Relaxed crystal structures

NbVO2 (R-3m), no spin, relaxed in r2SCAN:
{"group": "R-3m", "cell": {"a": 5.76, "c": 14.002}, "sites": [["V", "9e", 0.5, 0, 0], ["Nb", "9d", 0.5, 0, 0.5], ["O", "18h", 0.1713, -0.1713, 0.0788]]}

NbVO2 (Cmmm), relaxed in r2SCAN:
{"group": "Cmmm", "cell": {"a": 8.198, "b": 8.166, "c": 4.095}, "sites": [["V", "2a", 0, 0, 0], ["Nb", "2b", 0.5, 0, 0], ["V", "4h", 0.2499, 0, 0.5], ["Nb", "4j", 0, 0.2473, 0.5], ["O", "4g", 0.2477, 0, 0], ["O", "4i", 0, 0.2454, 0], ["O", "4f", 0.25, 0.25, 0.5]]}

CoRhO2 (R-3m), relaxed in r2SCAN:
{"group": "R-3m", "cell": {"a": 2.772, "c": 17.876}, "sites": [["Rh", "3a", 0, 0, 0], ["Co", "3b", 0, 0, 0.5], ["O", "6c", 0, 0, 0.1112]]}
